Relaxed structures from a DFT study of an adlayer of CH3O on Al/Co-terminated CoAl(110)

They can include metastable forms and reference structures, such as a clean host or a free molecule. Learned potentials proposed many of the starting structures, and made any amorphous part.

A slab (Al32C10Co32H30O10), relaxed in rev-vdW-DF2 with the first 32 atoms held:
114
Lattice="9.8332 0 0 -3.2777 9.2708 0 0 0 25" pbc="T T F"
Al 0 0 6
Co 2.458 0 6
Al 4.917 0 6
Co 7.375 0 6
Co -0.819 2.318 6
Al 1.639 2.318 6
Co 4.097 2.318 6
Al 6.555 2.318 6
Al -1.639 4.635 6
Co 0.819 4.635 6
Al 3.278 4.635 6
Co 5.736 4.635 6
Co -2.458 6.953 6
Al 0 6.953 6
Co 2.458 6.953 6
Al 4.917 6.953 6
Co 0.819 1.159 8.007
Al 3.278 1.159 8.007
Co 5.736 1.159 8.007
Al 8.194 1.159 8.007
Al 0 3.477 8.007
Co 2.458 3.477 8.007
Al 4.917 3.477 8.007
Co 7.375 3.477 8.007
Co -0.819 5.794 8.007
Al 1.639 5.794 8.007
Co 4.097 5.794 8.007
Al 6.555 5.794 8.007
Al -1.639 8.112 8.007
Co 0.819 8.112 8.007
Al 3.278 8.112 8.007
Co 5.736 8.112 8.007
Al 1.644 2.333 9.944
Co 2.485 0.008 10.048
Al 4.926 0.002 9.986
Al 6.552 2.304 10
Al 8.191 4.605 9.983
Co 0.81 4.652 10.037
Al 3.284 4.655 9.987
Co 7.373 6.949 10.011
Al 0.013 6.972 9.959
Co 2.463 6.973 10.038
Al 4.903 6.956 9.987
Al -3.272 9.258 9.987
Co 4.085 9.267 10.048
Co 4.076 2.301 10.083
Co 9.015 2.294 10.052
Co 5.748 4.616 10.055
Co 0.913 1.212 11.822
Co 2.495 3.474 11.819
Co -0.721 5.741 11.788
Co 5.855 1.029 11.884
Co 7.441 3.376 11.928
Co 4.17 5.769 11.889
Co 0.985 8.03 11.857
Co 5.845 7.997 11.852
Al 4.913 3.424 12.128
Al 0.032 3.459 12.148
Al 6.628 5.746 12.085
Al -1.58 8.062 12.105
Al 8.282 1.007 12.163
Al 1.728 5.795 12.178
Al 3.31 1.059 12.368
O -1.872 6.404 13.348
Al 3.08 8.411 13.282
O 4.623 1.983 13.409
O 6.07 4.394 13.389
O -0.199 8.614 13.386
O 1.908 1.634 13.515
O 8.52 2.353 13.495
O 1.058 4.322 13.536
O 3.085 6.516 13.526
O 4.947 8.674 13.512
H -1.554 4.661 14.395
C -1.389 5.734 14.514
H 1.25 0.012 14.61
H -0.324 5.908 14.606
H 6.534 7.916 14.609
C 1.366 1.09 14.696
H 7.08 1.458 14.704
C 5.753 4.852 14.716
H 5.791 5.944 14.73
C 4.548 2.11 14.837
C 7.874 2.213 14.772
H 3.011 4.939 14.841
H 0.766 7.472 14.822
C -0.008 8.237 14.755
C 5.546 8.357 14.779
H 0.374 1.504 14.867
C 0.978 3.969 14.928
C 3.003 6.027 14.871
H 4.757 4.519 14.981
O 2.735 8.839 14.978
H 3.682 2.74 15.087
H 7.459 3.168 15.096
H 0.094 3.356 15.102
H 5.459 2.556 15.232
H 1.863 3.405 15.238
H -0.948 7.868 15.174
H 4.445 1.13 15.292
H 2.078 6.382 15.34
H 4.921 7.643 15.316
H -1.902 6.104 15.42
H 0.302 9.088 15.356
H 5.634 9.25 15.406
H 8.597 1.899 15.543
H 6.45 4.472 15.473
H 3.834 6.376 15.488
H 1.998 1.311 15.578
H 0.893 4.858 15.566
C 2.778 8.846 16.353
H 6.332 0.577 16.753
H 3.51 8.129 16.782
H 1.793 8.588 16.807

A slab (Al32C10Co32H30O10, net moment 2.6 μB), relaxed in rev-vdW-DF2 with the first 32 atoms held:
114
Lattice="9.8332 0 0 -3.2777 9.2708 0 0 0 25" pbc="T T F"
Al 0 0 6
Co 2.458 0 6
Al 4.917 0 6
Co 7.375 0 6
Co -0.819 2.318 6
Al 1.639 2.318 6
Co 4.097 2.318 6
Al 6.555 2.318 6
Al -1.639 4.635 6
Co 0.819 4.635 6
Al 3.278 4.635 6
Co 5.736 4.635 6
Co -2.458 6.953 6
Al 0 6.953 6
Co 2.458 6.953 6
Al 4.917 6.953 6
Co 0.819 1.159 8.007
Al 3.278 1.159 8.007
Co 5.736 1.159 8.007
Al 8.194 1.159 8.007
Al 0 3.477 8.007
Co 2.458 3.477 8.007
Al 4.917 3.477 8.007
Co 7.375 3.477 8.007
Co -0.819 5.794 8.007
Al 1.639 5.794 8.007
Co 4.097 5.794 8.007
Al 6.555 5.794 8.007
Al -1.639 8.112 8.007
Co 0.819 8.112 8.007
Al 3.278 8.112 8.007
Co 5.736 8.112 8.007
Al 6.55 2.295 9.945
Al 0.007 0.023 9.994
Al 1.631 2.319 9.967
Co 4.096 2.33 10.041
Al 3.243 4.634 10.021
Co 5.727 4.633 10.03
Al -1.63 4.678 9.969
Al 0.023 6.948 9.957
Al 4.913 6.946 9.982
Co -2.445 6.977 10.037
Co -0.841 9.244 10
Al 1.632 9.255 10.009
Co -0.812 2.35 10.054
Co 0.809 4.617 10.081
Co 2.458 6.943 10.051
Co 4.1 9.268 10.072
Co 7.243 3.537 11.748
Co -0.932 6.021 11.842
Co 5.68 8.169 11.842
Co 0.888 1.18 11.902
Co 5.716 1.219 11.893
Co 3.959 5.852 11.9
Co 0.651 8.124 11.886
Al 3.291 1.096 12.005
Co 2.361 3.444 11.969
Al 8.205 1.198 12.136
Al 4.844 3.561 12.126
Al 6.497 5.847 12.13
Al -0.178 3.69 12.227
Al 3.178 8.093 12.186
Al -1.612 8.331 12.873
O 0.964 2.635 13.269
O 8.23 2.818 13.334
Al 1.988 5.601 13.288
O 4.018 2.302 13.371
O 5.219 5.01 13.396
O 0.094 5.238 13.441
O 6.671 7.334 13.415
O 7.001 0.353 13.466
O 1.781 7.489 13.479
H 7.349 4.358 14.339
H 6.441 2.841 14.357
C 7.441 3.281 14.424
H 4.92 7.59 14.442
H -1.466 5.937 14.632
C 5.979 7.822 14.571
O -1.245 8.782 14.606
H 6.133 8.903 14.619
C 0.849 2.397 14.68
H 1.652 9.168 14.659
C 3.86 2.162 14.801
C 5.134 5.122 14.83
C -0.462 5.512 14.751
C 1.566 8.089 14.768
C 7.156 0.517 14.893
H 1.436 1.513 14.927
H -0.199 2.192 14.923
H 3.362 1.208 14.996
O 2.321 5.148 14.978
H 8.105 1.02 15.105
H 4.388 5.865 15.1
H 0.556 7.883 15.099
H 3.261 2.998 15.173
H 1.197 3.282 15.224
H 6.112 5.41 15.236
H 6.342 1.105 15.326
H 4.842 2.171 15.295
H 4.84 4.171 15.272
H 0.161 6.237 15.267
H 7.899 3.031 15.4
H -0.49 4.6 15.357
H 3.891 8.819 15.398
H 6.363 7.357 15.488
H 2.302 7.698 15.482
C -1.391 8.636 15.981
H -1.495 7.579 16.308
C 2.322 5.262 16.358
H -2.277 9.179 16.375
H -0.51 9.046 16.522
H 3.251 5.737 16.745
H 2.258 4.265 16.846
H 1.475 5.861 16.754

A slab (Al32C11Co32H33O11), relaxed in rev-vdW-DF2 with the first 32 atoms held:
119
Lattice="9.8332 0 0 -3.2777 9.2708 0 0 0 25" pbc="T T F"
Al 0 0 6
Co 2.458 0 6
Al 4.917 0 6
Co 7.375 0 6
Co -0.819 2.318 6
Al 1.639 2.318 6
Co 4.097 2.318 6
Al 6.555 2.318 6
Al -1.639 4.635 6
Co 0.819 4.635 6
Al 3.278 4.635 6
Co 5.736 4.635 6
Co -2.458 6.953 6
Al 0 6.953 6
Co 2.458 6.953 6
Al 4.917 6.953 6
Co 0.819 1.159 8.007
Al 3.278 1.159 8.007
Co 5.736 1.159 8.007
Al 8.194 1.159 8.007
Al 0 3.477 8.007
Co 2.458 3.477 8.007
Al 4.917 3.477 8.007
Co 7.375 3.477 8.007
Co -0.819 5.794 8.007
Al 1.639 5.794 8.007
Co 4.097 5.794 8.007
Al 6.555 5.794 8.007
Al -1.639 8.112 8.007
Co 0.819 8.112 8.007
Al 3.278 8.112 8.007
Co 5.736 8.112 8.007
Al 0.014 0.013 9.986
Co 2.458 0.012 10.032
Al 4.917 0.031 9.974
Co 7.398 0.021 9.988
Al 1.643 2.309 9.958
Co 4.088 2.333 10.019
Al 6.53 2.301 9.97
Co 8.995 2.304 10.035
Co 0.814 4.636 10.035
Al 3.293 4.648 9.99
Al 8.182 4.62 9.993
Al -0.01 6.934 10.01
Co 2.453 6.939 10.025
Al 4.923 6.96 10.003
Co 5.728 4.661 10.105
Co -2.44 6.925 10.092
Co 2.519 3.418 11.831
Co 0.888 8.123 11.818
Co 5.843 1.083 11.889
Co 0.975 1.153 11.864
Co 7.479 3.271 11.853
Co 5.676 8.243 11.857
Co -0.832 5.675 11.958
Co 4.084 5.798 11.958
Al 3.319 8.139 11.965
Al 0.084 3.382 12.097
Al 1.638 5.756 12.108
Al -1.565 8.178 12.112
Al 4.957 3.384 12.154
Al 6.496 5.866 12.208
Al 8.16 1.016 12.853
O 2.852 6.821 13.316
O 6.911 7.687 13.33
H 6.987 3.404 13.414
O -0.16 8.756 13.395
Al 2.841 1.351 13.55
O 4.702 1.862 13.477
O -0.106 1.98 13.467
O 5.179 4.883 13.466
O 0.53 5.026 13.49
O 7.74 5.442 13.512
O 2.378 3.112 13.729
H -1.091 3.717 14.029
C 7.749 4.119 13.951
H 0.824 7.194 14.217
O 7.809 0.5 14.57
H 2.805 4.906 14.586
C 3.191 7.289 14.635
C 0.283 8.058 14.575
H 6.306 2.255 14.731
H 4.274 7.388 14.709
C 6.95 7.934 14.735
C 5.341 1.754 14.765
C 2.81 3.849 14.84
H 2.769 8.283 14.754
C 0.078 2.01 14.901
C 5.329 5.125 14.886
C 0.282 5.216 14.903
H -2.266 8.818 14.935
H 5.526 0.704 14.98
H 7.337 4.045 14.973
H 6.165 5.804 15.043
H 0.969 2.569 15.138
H 3.807 3.553 15.141
H -0.656 5.755 15.054
H 5.94 8.095 15.115
H -2.42 7.072 15.239
H -0.564 7.758 15.192
H 0.925 8.698 15.177
H 0.187 1.004 15.284
O 2.654 1.057 15.296
H 4.44 5.552 15.337
H -0.803 2.462 15.368
H 5.538 4.186 15.405
H 0.215 4.251 15.404
H 1.095 5.771 15.377
H 2.797 6.623 15.415
H 4.712 2.164 15.561
H 2.162 3.682 15.718
C 7.698 0.54 15.947
H 7.403 1.536 16.346
H 3.655 9.096 16.324
H 8.64 0.275 16.47
C 2.614 1.105 16.663
H 2.945 0.143 17.122
H 1.588 1.302 17.051
H 3.266 1.901 17.094

A slab (Al32C11Co32H33O11), relaxed in rev-vdW-DF2 with the first 32 atoms held:
119
Lattice="9.8332 0 0 -3.2777 9.2708 0 0 0 25" pbc="T T F"
Al 0 0 6
Co 2.458 0 6
Al 4.917 0 6
Co 7.375 0 6
Co -0.819 2.318 6
Al 1.639 2.318 6
Co 4.097 2.318 6
Al 6.555 2.318 6
Al -1.639 4.635 6
Co 0.819 4.635 6
Al 3.278 4.635 6
Co 5.736 4.635 6
Co -2.458 6.953 6
Al 0 6.953 6
Co 2.458 6.953 6
Al 4.917 6.953 6
Co 0.819 1.159 8.007
Al 3.278 1.159 8.007
Co 5.736 1.159 8.007
Al 8.194 1.159 8.007
Al 0 3.477 8.007
Co 2.458 3.477 8.007
Al 4.917 3.477 8.007
Co 7.375 3.477 8.007
Co -0.819 5.794 8.007
Al 1.639 5.794 8.007
Co 4.097 5.794 8.007
Al 6.555 5.794 8.007
Al -1.639 8.112 8.007
Co 0.819 8.112 8.007
Al 3.278 8.112 8.007
Co 5.736 8.112 8.007
Al 0.013 6.939 9.903
Al -0.009 0.035 10.019
Al 4.933 0.007 9.978
Al 1.618 2.314 9.976
Co 4.079 2.329 10.047
Al 6.582 2.327 9.96
Co 0.809 4.638 9.994
Al 3.242 4.634 10.007
Co 5.735 4.624 10.037
Al 8.162 4.629 9.985
Al 4.909 6.964 10.022
Co 7.359 6.966 10.026
Co -0.828 9.267 10.041
Co 7.377 0.015 10.089
Co -0.804 2.32 10.054
Co 2.477 6.943 10.055
Co 5.886 1.143 11.813
Co -0.879 5.952 11.766
Co 0.774 8.051 11.754
Co 2.385 3.42 11.92
Co 7.321 3.4 11.929
Co 3.978 5.794 11.902
Co 5.613 8.316 11.933
Co 0.802 1.229 12.005
Al -0.155 3.696 12.015
Al 3.367 1.066 12.106
Al 4.855 3.479 12.086
Al 6.514 5.795 12.102
Al -1.733 8.165 12.119
Al 3.287 8.104 12.442
O 0.946 2.819 13.182
Al 2.002 5.536 13.313
O 6.816 7.259 13.338
O 1.77 7.373 13.348
O 2.151 0.226 13.44
O 4.475 2.047 13.37
O 5.268 4.884 13.38
O 0.102 5.28 13.354
Al 8.383 0.729 13.668
O 7.833 2.486 13.772
H -0.018 7.787 14.094
H -1.688 4.974 14.263
O 3.686 8.919 14.254
C 1.002 7.94 14.404
C -0.748 5.481 14.486
H 1.216 9.002 14.46
C 1.173 2.901 14.593
H -0.969 6.537 14.628
C 4.907 2.016 14.737
C 4.743 4.94 14.715
C 6.501 7.218 14.742
H 2.234 2.722 14.791
H 3.947 4.199 14.808
C 2.113 0.224 14.888
H 5.426 1.081 14.944
H 5.603 2.825 14.884
H 0.93 3.899 14.932
H 4.3 5.916 14.899
H 5.426 7.308 14.853
H 0.541 2.164 15.079
C 7.718 2.927 15.134
O 2.096 5.532 15.11
H 1.131 0.547 15.2
H 7.103 3.831 15.188
H 6.84 6.268 15.169
O 9.14 0.71 15.3
H 2.888 0.874 15.289
H 6.966 8.045 15.264
H -1 8.492 15.295
H 4.067 2.164 15.431
H -0.294 5.099 15.412
H 1.188 7.433 15.355
H 5.53 4.743 15.458
H 8.694 3.158 15.572
H 3.11 7.415 15.562
C 3.524 8.427 15.591
H 7.251 2.155 15.761
H 4.48 8.407 16.118
H 2.839 9.069 16.176
C 2.287 5.183 16.426
H 2.03 4.122 16.645
C 9.262 0.779 16.675
H 3.339 5.326 16.762
H 0.181 1.541 16.987
H 1.656 5.805 17.1
H 6.323 9.082 17.111
H 8.315 1.045 17.187

A slab (Al32C11Co32H33O11), relaxed in rev-vdW-DF2 with the first 32 atoms held:
119
Lattice="9.8332 0 0 -3.2777 9.2708 0 0 0 25" pbc="T T F"
Al 0 0 6
Co 2.458 0 6
Al 4.917 0 6
Co 7.375 0 6
Co -0.819 2.318 6
Al 1.639 2.318 6
Co 4.097 2.318 6
Al 6.555 2.318 6
Al -1.639 4.635 6
Co 0.819 4.635 6
Al 3.278 4.635 6
Co 5.736 4.635 6
Co -2.458 6.953 6
Al 0 6.953 6
Co 2.458 6.953 6
Al 4.917 6.953 6
Co 0.819 1.159 8.007
Al 3.278 1.159 8.007
Co 5.736 1.159 8.007
Al 8.194 1.159 8.007
Al 0 3.477 8.007
Co 2.458 3.477 8.007
Al 4.917 3.477 8.007
Co 7.375 3.477 8.007
Co -0.819 5.794 8.007
Al 1.639 5.794 8.007
Co 4.097 5.794 8.007
Al 6.555 5.794 8.007
Al -1.639 8.112 8.007
Co 0.819 8.112 8.007
Al 3.278 8.112 8.007
Co 5.736 8.112 8.007
Al 6.563 2.295 9.923
Al 0.022 6.948 9.949
Al 0.008 0.041 10.018
Al 4.931 0.012 9.981
Al 1.621 2.309 9.982
Co 4.072 2.315 10.007
Co 0.806 4.622 10.05
Al 3.236 4.627 10.013
Co 5.734 4.631 10.004
Al 8.188 4.644 9.968
Co -2.456 6.959 10.017
Al 4.909 6.951 9.99
Co 2.461 0.012 10.059
Co 7.392 0.001 10.095
Co -0.802 2.329 10.063
Co 2.466 6.941 10.061
Co 5.694 1.273 11.82
Co 7.244 3.456 11.773
Co -0.886 5.918 11.805
Co 0.739 8.183 11.794
Co 2.441 3.327 11.928
Co 3.963 5.839 11.888
Co 5.644 8.235 11.866
Co 0.857 1.211 12.015
Al 4.817 3.525 12.023
Al 6.502 5.794 12.086
Al -1.721 8.144 12.112
Al -0.193 3.634 12.17
Al 3.23 8.181 12.287
Al 3.493 1.207 12.806
O 1.056 2.778 13.236
O 5.203 4.898 13.34
Al 1.981 5.575 13.253
O 6.714 7.23 13.336
O 1.757 7.426 13.339
Al 8.585 0.875 13.409
O 8.126 2.675 13.35
O 0.084 5.196 13.434
O 2.07 0.062 13.534
O 3.71 9.262 13.858
H -0.004 7.57 14.283
H 6.314 2.481 14.352
C 7.259 3.036 14.447
H 7.074 4.101 14.358
O 4.119 1.717 14.457
H -1.55 5.867 14.521
H 5.008 7.034 14.456
C 1.008 7.894 14.467
H 1.083 8.979 14.503
C 1.356 2.826 14.646
C 6.055 7.289 14.61
C 4.829 4.703 14.725
C -0.609 5.336 14.7
H 2.185 3.514 14.783
H 4.202 3.813 14.768
C -1.434 9.021 14.936
H 1.643 1.845 14.994
O 2.257 5.564 15.023
H 6.113 8.297 15.014
O 9.136 1.091 15.108
H -0.824 4.356 15.126
H 4.262 5.556 15.079
H -1.532 7.942 15.072
H 0.923 0.231 15.244
H 0.478 3.155 15.2
C 3.494 8.862 15.231
H 6.523 6.581 15.316
H 3.188 7.812 15.262
H 7.738 2.816 15.409
H 5.716 4.566 15.355
H 0.008 5.884 15.413
H 1.367 7.451 15.399
H 2.681 0.102 15.536
H 6.012 0.228 15.691
C 4.175 1.787 15.849
H 4.414 8.957 15.799
H 5.079 2.335 16.183
H 4.221 0.792 16.341
H 3.301 2.314 16.286
C 2.23 5.302 16.375
C 9.164 1.18 16.488
H 1.615 4.416 16.643
H 0.108 1.894 16.834
H 3.247 5.117 16.786
H 8.198 1.518 16.919
H 1.812 6.161 16.949
H 9.401 0.205 16.974

A slab (Al32C11Co32H33O11), relaxed in rev-vdW-DF2 with the first 32 atoms held:
119
Lattice="9.8332 0 0 -3.2777 9.2708 0 0 0 25" pbc="T T F"
Al 0 0 6
Co 2.458 0 6
Al 4.917 0 6
Co 7.375 0 6
Co -0.819 2.318 6
Al 1.639 2.318 6
Co 4.097 2.318 6
Al 6.555 2.318 6
Al -1.639 4.635 6
Co 0.819 4.635 6
Al 3.278 4.635 6
Co 5.736 4.635 6
Co -2.458 6.953 6
Al 0 6.953 6
Co 2.458 6.953 6
Al 4.917 6.953 6
Co 0.819 1.159 8.007
Al 3.278 1.159 8.007
Co 5.736 1.159 8.007
Al 8.194 1.159 8.007
Al 0 3.477 8.007
Co 2.458 3.477 8.007
Al 4.917 3.477 8.007
Co 7.375 3.477 8.007
Co -0.819 5.794 8.007
Al 1.639 5.794 8.007
Co 4.097 5.794 8.007
Al 6.555 5.794 8.007
Al -1.639 8.112 8.007
Co 0.819 8.112 8.007
Al 3.278 8.112 8.007
Co 5.736 8.112 8.007
Al 9.825 0.001 9.933
Al 1.635 2.34 9.947
Al 3.281 4.619 9.931
Al 4.922 6.945 9.942
Al 1.646 9.256 9.941
Co 7.381 0.027 10.029
Co 8.997 2.316 10.036
Al -1.621 4.636 9.965
Co 2.438 6.925 10.018
Co 4.127 2.314 10.077
Al 6.575 2.32 10.074
Co 5.772 4.629 10.098
Co 0.826 4.656 10.062
Co -2.453 6.941 10.102
Al -0.002 6.95 10.066
Co -0.828 9.262 10.057
Co 0.57 1.356 11.781
Co 2.288 3.611 11.829
Co 3.94 5.843 11.76
Co 5.588 8.229 11.784
Co 5.511 0.993 11.984
Co 7.766 3.516 12.004
Co -0.734 5.544 11.981
Al 3.296 8.052 12.01
Co 0.817 8.338 11.961
Al 3.055 1.305 12.1
Al 4.794 3.507 12.121
Al -1.839 8.257 12.11
Al 6.429 5.897 12.228
Al 1.66 5.806 12.537
Al 8.161 1.093 12.576
Al 0.171 3.441 12.897
O 6.237 2.625 12.978
O -0.546 7.365 13.072
O 1.722 0.515 13.252
O 5 5.05 13.275
O 3.534 2.644 13.404
O 7.677 5.058 13.356
O 6.575 7.454 13.371
O 2.23 8.774 13.357
O 1.644 6.076 14.307
O 7.998 0.773 14.362
C 6.364 2.787 14.398
H 3.359 4.641 14.403
H 0.104 0.414 14.468
C 1.113 0.796 14.52
C 4.25 5.252 14.473
H 3.937 6.289 14.523
C -0.498 7.735 14.454
H -0.024 8.714 14.534
H 1.052 1.867 14.632
H 7.421 2.788 14.647
H 5.003 7.971 14.584
O 0.338 3.548 14.678
H 5.919 3.732 14.687
C -1.823 5.258 14.739
C 5.983 7.514 14.683
C 3.411 2.459 14.836
H -0.743 5.237 14.84
H -1.505 7.809 14.846
C 2.376 8.686 14.775
H 5.871 1.967 14.914
H 0.057 6.998 15.013
H 3.289 8.138 15.016
H 3.48 1.387 15.063
H 7.633 6.207 15.086
H 5.903 6.518 15.105
H 5.71 0.411 15.214
H 2.452 2.86 15.172
H 1.547 8.153 15.22
H 1.675 0.36 15.357
H 4.207 2.969 15.376
H 7.578 4.479 15.371
H 4.835 4.986 15.374
H 6.586 8.112 15.373
C 1.836 5.821 15.648
C 8.073 0.754 15.745
H 2.036 4.761 15.868
C 0.008 3.343 16.013
H 9.098 0.905 16.123
H 2.676 6.407 16.08
H 7.443 1.531 16.225
H -1.032 3.024 16.163
H 4.454 9.061 16.174
H 0.947 6.098 16.259
H 0.654 2.567 16.479
H 0.141 4.259 16.614

A slab (Al32C12Co32H36O12), relaxed in rev-vdW-DF2 with the first 32 atoms held:
124
Lattice="9.8332 0 0 -3.2777 9.2708 0 0 0 25" pbc="T T F"
Al 0 0 6
Co 2.458 0 6
Al 4.917 0 6
Co 7.375 0 6
Co -0.819 2.318 6
Al 1.639 2.318 6
Co 4.097 2.318 6
Al 6.555 2.318 6
Al -1.639 4.635 6
Co 0.819 4.635 6
Al 3.278 4.635 6
Co 5.736 4.635 6
Co -2.458 6.953 6
Al 0 6.953 6
Co 2.458 6.953 6
Al 4.917 6.953 6
Co 0.819 1.159 8.007
Al 3.278 1.159 8.007
Co 5.736 1.159 8.007
Al 8.194 1.159 8.007
Al 0 3.477 8.007
Co 2.458 3.477 8.007
Al 4.917 3.477 8.007
Co 7.375 3.477 8.007
Co -0.819 5.794 8.007
Al 1.639 5.794 8.007
Co 4.097 5.794 8.007
Al 6.555 5.794 8.007
Al -1.639 8.112 8.007
Co 0.819 8.112 8.007
Al 3.278 8.112 8.007
Co 5.736 8.112 8.007
Al 6.553 2.275 9.921
Al -1.642 4.666 9.942
Al 0.007 6.936 9.935
Al -0.005 0.043 10.037
Co 2.452 0.005 10.041
Al 4.945 0.001 9.979
Co -0.808 2.322 10.03
Al 1.623 2.322 10.002
Co 4.089 2.324 10.041
Al 3.245 4.635 10.033
Co 5.718 4.637 10.008
Al 4.893 6.963 10.011
Co 7.359 6.98 10.021
Co 0.827 4.623 10.059
Co 2.467 6.937 10.056
Co 4.115 9.264 10.082
Co 7.22 3.503 11.693
Co 5.784 1.185 11.849
Co -0.874 5.903 11.813
Co 0.795 8.08 11.763
Co 3.965 5.872 11.937
Co 5.589 8.239 11.937
Co 0.819 1.23 12.024
Co 2.383 3.454 11.994
Al 3.362 1.089 12.106
Al -0.228 3.618 12.057
Al 4.849 3.55 12.095
Al 6.479 5.837 12.072
Al -1.693 8.172 12.099
O 0.92 2.811 13.245
O 8.169 2.761 13.238
Al 8.462 0.907 13.339
Al 1.922 5.574 13.272
O 6.967 7.234 13.317
O 1.83 7.465 13.326
O 3.861 2.495 13.387
O 5.27 4.967 13.398
Al 3.663 7.907 13.364
O 2.111 0.198 13.483
O 0.051 5.314 13.505
O 6.601 0.532 13.671
H 7.412 4.439 14.103
H 6.372 3.003 14.158
H 0.037 7.619 14.209
C 7.389 3.366 14.263
H 1.028 9.069 14.284
C 1.032 7.991 14.387
H -1.474 6.149 14.597
C 6.473 7.442 14.648
C 3.409 2.694 14.742
C 0.667 2.947 14.655
H 5.487 7.02 14.693
H 5.125 1.366 14.814
H -0.388 3.056 14.818
C 5.204 4.911 14.847
C -0.561 5.596 14.786
H 2.58 2.04 14.904
H 3.105 3.728 14.867
H 6.38 8.501 14.852
C -1.262 9.266 14.916
C 6.076 0.889 14.985
H 1.202 3.814 15.009
O 2.225 5.381 15.029
O 8.818 0.895 15.111
O 3.714 7.583 15.127
H 0.97 2.062 15.19
H 5.135 3.881 15.174
H 4.328 5.471 15.175
H -1.308 8.206 15.155
H 1.106 0.454 15.296
H 7.765 3.128 15.273
H -0.797 4.689 15.341
H 6.115 5.308 15.295
H 2.89 0.396 15.438
H 0.103 6.174 15.424
H 7.113 6.965 15.408
H 1.429 7.681 15.363
H 6.748 1.559 15.508
H 4.17 2.444 15.49
H 2.679 9.267 15.59
C 2.095 5.292 16.402
C 4.184 7.632 16.424
C 8.925 1.208 16.454
H 5.175 8.106 16.517
H -0.572 2.253 16.638
H 1.244 4.646 16.719
H 3.003 4.853 16.869
H 1.938 6.281 16.876
H 4.275 6.623 16.873
H -0.173 0.553 16.974
H 7.967 1.085 16.998
H 3.499 8.207 17.087

A slab (Al32C12Co32H36O12), relaxed in rev-vdW-DF2 with the first 32 atoms held:
124
Lattice="9.8332 0 0 -3.2777 9.2708 0 0 0 25" pbc="T T F"
Al 0 0 6
Co 2.458 0 6
Al 4.917 0 6
Co 7.375 0 6
Co -0.819 2.318 6
Al 1.639 2.318 6
Co 4.097 2.318 6
Al 6.555 2.318 6
Al -1.639 4.635 6
Co 0.819 4.635 6
Al 3.278 4.635 6
Co 5.736 4.635 6
Co -2.458 6.953 6
Al 0 6.953 6
Co 2.458 6.953 6
Al 4.917 6.953 6
Co 0.819 1.159 8.007
Al 3.278 1.159 8.007
Co 5.736 1.159 8.007
Al 8.194 1.159 8.007
Al 0 3.477 8.007
Co 2.458 3.477 8.007
Al 4.917 3.477 8.007
Co 7.375 3.477 8.007
Co -0.819 5.794 8.007
Al 1.639 5.794 8.007
Co 4.097 5.794 8.007
Al 6.555 5.794 8.007
Al -1.639 8.112 8.007
Co 0.819 8.112 8.007
Al 3.278 8.112 8.007
Co 5.736 8.112 8.007
Al 0 0.032 10.026
Co 2.468 0.01 10.036
Al 4.942 0.021 10.007
Co -0.807 2.323 10.043
Al 1.627 2.314 9.966
Co 4.08 2.306 9.992
Al 6.543 2.266 9.966
Co 0.81 4.629 10.031
Al 3.242 4.634 10.011
Co 5.739 4.628 9.987
Al -1.638 4.651 9.95
Al 0.024 6.964 9.959
Al 4.896 6.959 10.008
Co 7.369 6.964 10.014
Co 2.461 6.945 10.082
Co 4.119 9.265 10.106
Co 7.291 3.482 11.745
Co -0.856 5.892 11.801
Co 0.793 8.173 11.815
Co 2.482 3.331 11.905
Co 4 5.823 11.91
Co 5.627 8.201 11.931
Co 0.899 1.195 11.955
Co 5.657 1.221 11.953
Al 4.859 3.486 11.978
Al 6.496 5.801 12.039
Al -0.136 3.63 12.104
Al -1.692 8.137 12.057
Al 3.478 1.336 12.941
O 1.079 2.741 13.157
Al 8.55 0.886 13.324
O 8.308 2.769 13.284
O 5.274 4.842 13.281
Al 2.04 5.54 13.258
O 6.948 7.129 13.328
O 1.849 7.466 13.34
Al 3.684 7.919 13.319
O 2.173 0.029 13.448
O 0.164 5.208 13.396
O 6.681 0.555 13.688
H 6.486 2.912 14.21
H 7.422 4.405 14.154
C 7.482 3.332 14.313
H 0.13 7.572 14.371
H -1.393 5.91 14.531
C 1.135 7.927 14.498
H 1.136 9.015 14.51
C 1.063 2.733 14.592
O 3.621 1.913 14.662
H 4.377 3.65 14.688
C 4.915 4.597 14.673
C -0.437 5.429 14.7
H 5.523 6.539 14.664
C 6.446 7.082 14.682
C -1.388 8.991 14.838
H 0.05 2.941 14.915
H 1.763 3.487 14.923
H 5.444 1.578 14.973
H 1.35 1.762 14.953
O 2.237 5.29 14.998
H 4.247 5.387 15.007
O 3.797 7.533 15.044
H -1.382 7.917 14.982
H 6.226 8.087 15.025
H 0.901 0.1 15.067
O 9.004 0.796 15.071
C 6.273 0.893 15.062
H -0.572 4.496 15.24
H 7.888 3.114 15.315
H 5.813 4.559 15.302
H 0.194 6.051 15.322
H 7.149 6.586 15.369
H 1.597 7.532 15.41
H 2.648 0.149 15.482
H 7.097 1.344 15.592
H 2.714 9.266 15.6
C 3.622 1.944 16.058
C 9.194 1.105 16.411
H 4.239 2.783 16.438
C 2.121 5.157 16.363
C 4.165 7.537 16.372
H 4.042 1.022 16.511
H 2.608 2.081 16.479
H -0.225 2.121 16.578
H 5.016 8.201 16.587
H 1.384 4.376 16.658
H 4.453 6.527 16.729
H 3.083 4.869 16.833
H 0.074 0.4 16.893
H 1.796 6.098 16.858
H 8.257 1.046 16.999
H 3.329 7.87 17.028
